Relaxed structures: Mo(110) on ZrSiO4(101) (zircon structure)

The metal film is strained to fit the substrate, and the learned potential PET-MAD placed it. DFT then relaxed the substrate's upper half and the film's two nearest planes, with the rest of the film rigid.

The substrate's slab alone (48 O, 12 Si and 12 Zr atoms), relaxed in r2SCAN+rVV10:
72
Lattice="5.5476 0 0 0.7091 15.924 0 0 0 27.0658" pbc="T T F"
O 4.968 -0.001 5.5
O 1.8 3.21 5.5
O 3.356 5.307 5.5
O 5.735 8.518 5.5
O 1.743 10.615 5.5
O 4.122 13.826 5.5
Zr 0.808 1.458 5.588
Zr 4.743 6.766 5.588
Zr 3.13 12.074 5.588
O 4.733 2.661 5.89
O 3.12 7.969 5.89
O 1.507 13.277 5.89
Si 2.102 4.612 6.243
Si 0.489 9.92 6.243
Si 4.424 15.228 6.243
O 2.374 0.297 6.271
O 0.762 5.605 6.271
O 4.696 10.913 6.271
Si 4.793 2.615 7.475
Si 3.18 7.924 7.475
Si 1.567 13.232 7.475
O 0.576 1.629 7.636
O 4.511 6.937 7.636
O 2.898 12.245 7.636
O 2.226 4.519 7.909
O 0.613 9.827 7.909
O 4.548 15.135 7.909
O 3.516 2.037 8.271
O 4.976 4.005 8.271
O 1.903 7.345 8.271
O 3.363 9.313 8.271
O 5.838 12.653 8.271
O 1.75 14.621 8.271
Zr 2.096 0.502 8.592
Zr 0.483 5.811 8.592
Zr 4.418 11.118 8.592
Zr 3.175 3.815 9.66
Zr 1.562 9.123 9.66
Zr 5.497 14.431 9.66
O 0.327 0.287 9.989
O 1.787 2.258 9.989
O 4.261 5.596 9.989
O 5.722 7.566 9.989
O 2.648 10.904 9.989
O 4.109 12.874 9.989
O 1.461 5.085 10.377
O 5.396 10.393 10.377
O 3.783 15.701 10.377
O 4.717 2.672 10.63
O 3.104 7.98 10.63
O 1.491 13.288 10.63
Si 0.501 1.685 10.777
Si 4.436 6.993 10.777
Si 2.823 12.301 10.777
O 2.923 4.001 12.004
O 1.31 9.309 12.004
O 5.245 14.617 12.004
Si 1.589 4.991 12.053
Si 5.523 10.299 12.053
Si 3.91 15.607 12.053
O 0.568 1.635 12.363
O 4.503 6.943 12.363
O 2.89 12.251 12.363
Zr 4.494 2.837 12.671
Zr 2.881 8.145 12.671
Zr 1.268 13.453 12.671
O 3.501 1.086 12.787
O 0.333 4.296 12.787
O 1.888 6.394 12.787
O 4.267 9.604 12.787
O 5.823 11.702 12.787
O 2.655 14.912 12.787

The strained film alone (48 Mo atoms), relaxed in r2SCAN+rVV10:
48
Lattice="5.5476 0 0 0.7091 15.924 0 0 0 27.0658" pbc="T T F"
Mo 0.773 0.314 15.206
Mo 3.546 0.314 15.206
Mo 1.815 2.968 15.206
Mo 4.589 2.968 15.206
Mo 2.858 5.622 15.206
Mo 5.632 5.622 15.206
Mo 1.127 8.276 15.206
Mo 3.901 8.276 15.206
Mo 2.17 10.93 15.206
Mo 4.944 10.93 15.206
Mo 3.213 13.584 15.206
Mo 5.986 13.584 15.206
Mo 2.682 1.641 17.256
Mo 5.456 1.641 17.256
Mo 0.951 4.295 17.256
Mo 3.725 4.295 17.256
Mo 1.994 6.949 17.256
Mo 4.768 6.949 17.256
Mo 3.037 9.603 17.256
Mo 5.811 9.603 17.256
Mo 1.306 12.257 17.256
Mo 4.079 12.257 17.256
Mo 2.348 14.911 17.256
Mo 5.122 14.911 17.256
Mo 0.774 0.315 19.442
Mo 3.548 0.315 19.442
Mo 1.817 2.969 19.442
Mo 4.591 2.969 19.442
Mo 2.859 5.623 19.442
Mo 5.633 5.623 19.442
Mo 1.128 8.277 19.442
Mo 3.902 8.277 19.442
Mo 2.171 10.931 19.442
Mo 4.945 10.931 19.442
Mo 3.214 13.585 19.442
Mo 5.988 13.585 19.442
Mo 2.682 1.642 21.665
Mo 5.456 1.642 21.665
Mo 0.951 4.296 21.665
Mo 3.725 4.296 21.665
Mo 1.994 6.95 21.665
Mo 4.768 6.95 21.665
Mo 3.037 9.604 21.665
Mo 5.81 9.604 21.665
Mo 1.306 12.258 21.665
Mo 4.08 12.258 21.665
Mo 2.348 14.912 21.665
Mo 5.122 14.912 21.665
